Relaxed structures: P6/mmm ZrB2(10-11) on Fm-3m TaN(100)

2 cells of ZrB2(10-11) on 3 of TaN(100), with [1-210] along [011]; the film is strained by +3.8% and −1.9% in the plane and +0.1% along its normal. The learned potential PET-MAD placed the film on the substrate, for up to three pairs of terminations. DFT then relaxed up to 6 Å on each side of the interface, with the rest of the substrate held and the rest of the film rigid, and the same atoms of each slab alone.

The interface (24 B, 18 N, 18 Ta and 12 Zr atoms), relaxed in r2SCAN+rVV10:
72
Lattice="3.1032 0 0 0 9.3095 0 0 0 38.4" pbc="T T F"
N 2.826 3.003 6.629
N 2.826 6.106 6.629
N 2.826 9.209 6.629
Ta 1.272 1.448 6.99
Ta 1.272 4.551 6.99
Ta 1.272 7.654 6.99
Ta 2.865 3.025 8.915
Ta 2.865 6.128 8.915
Ta 2.865 9.231 8.915
N 1.314 1.476 9.166
N 1.314 4.58 9.166
N 1.314 7.683 9.166
N 2.802 3.011 11.17
N 2.802 6.114 11.17
N 2.802 9.217 11.17
Ta 1.259 1.462 11.381
Ta 1.259 4.565 11.381
Ta 1.259 7.668 11.381
Ta 3.092 6.397 13.345
Ta 3.079 0.202 13.377
Ta 0 3.235 13.37
N 1.54 4.808 13.572
N 1.529 7.955 13.577
N 1.533 1.709 13.711
N 3.029 3.185 15.648
N 3.009 6.311 15.589
N 3.065 0.093 15.67
Ta 1.433 4.725 15.748
Ta 1.474 7.812 15.776
Ta 1.503 1.629 16.035
N 1.543 7.862 17.779
N 1.558 4.648 17.874
Ta 0.004 6.104 17.852
Ta 0.003 3.165 17.997
N 1.551 1.434 18.213
Ta 0.003 9.136 18.725
B 0.015 4.17 20.322
B 1.562 8.732 20.469
Zr 1.561 2.042 20.587
Zr 0.013 6.715 20.787
B 1.566 4.658 21.025
B 0.011 0.065 21.069
B 0.013 1.249 22.48
B 1.566 5.826 22.521
Zr 0.015 3.812 22.84
Zr 1.564 8.481 22.885
B 1.565 1.799 23.195
B 0.014 6.409 23.235
B 1.566 2.928 24.67
B 0.014 7.567 24.685
Zr 0.014 0.89 25.022
Zr 1.566 5.538 25.043
B 0.014 3.491 25.39
B 1.566 8.146 25.39
B 1.566 0.004 26.845
B 0.014 4.659 26.845
Zr 1.566 2.589 27.196
Zr 0.014 7.243 27.196
B 0.014 0.555 27.551
B 1.565 5.209 27.551
B 0.013 1.693 29.023
B 1.565 6.347 29.023
Zr 0.012 4.302 29.333
Zr 1.564 8.957 29.333
B 1.565 2.26 29.723
B 0.013 6.915 29.723
B 1.566 3.454 31.281
B 0.014 8.109 31.281
Zr 0.013 1.399 31.501
Zr 1.565 6.054 31.501
B 0.015 4.077 31.74
B 1.567 8.732 31.74

The strained slab of P6/mmm ZrB2(10-11) alone (24 B and 12 Zr atoms), relaxed in r2SCAN+rVV10:
36
Lattice="3.1032 0 0 0 9.3095 0 0 0 25.6" pbc="T T F"
B 2.876 3.631 7.163
B 1.325 8.286 7.163
Zr 1.325 1.694 7.388
Zr 2.877 6.348 7.388
B 1.325 4.267 7.654
B 2.877 8.921 7.654
B 2.876 0.836 9.167
B 1.325 5.491 9.167
Zr 2.877 3.447 9.582
Zr 1.325 8.102 9.582
B 1.325 1.409 9.88
B 2.876 6.064 9.88
B 1.325 2.555 11.368
B 2.877 7.209 11.368
Zr 2.876 0.532 11.713
Zr 1.325 5.186 11.713
B 2.877 3.129 12.075
B 1.325 7.783 12.075
B 2.876 4.297 13.531
B 1.325 8.952 13.531
Zr 1.325 2.227 13.881
Zr 2.876 6.881 13.881
B 2.876 0.193 14.236
B 1.325 4.847 14.236
B 2.875 1.331 15.709
B 1.324 5.985 15.709
Zr 2.875 3.94 16.019
Zr 1.323 8.595 16.019
B 1.324 1.898 16.408
B 2.875 6.553 16.408
B 1.325 3.092 17.966
B 2.876 7.747 17.966
Zr 2.875 1.037 18.186
Zr 1.324 5.692 18.186
B 2.877 3.715 18.425
B 1.326 8.37 18.425
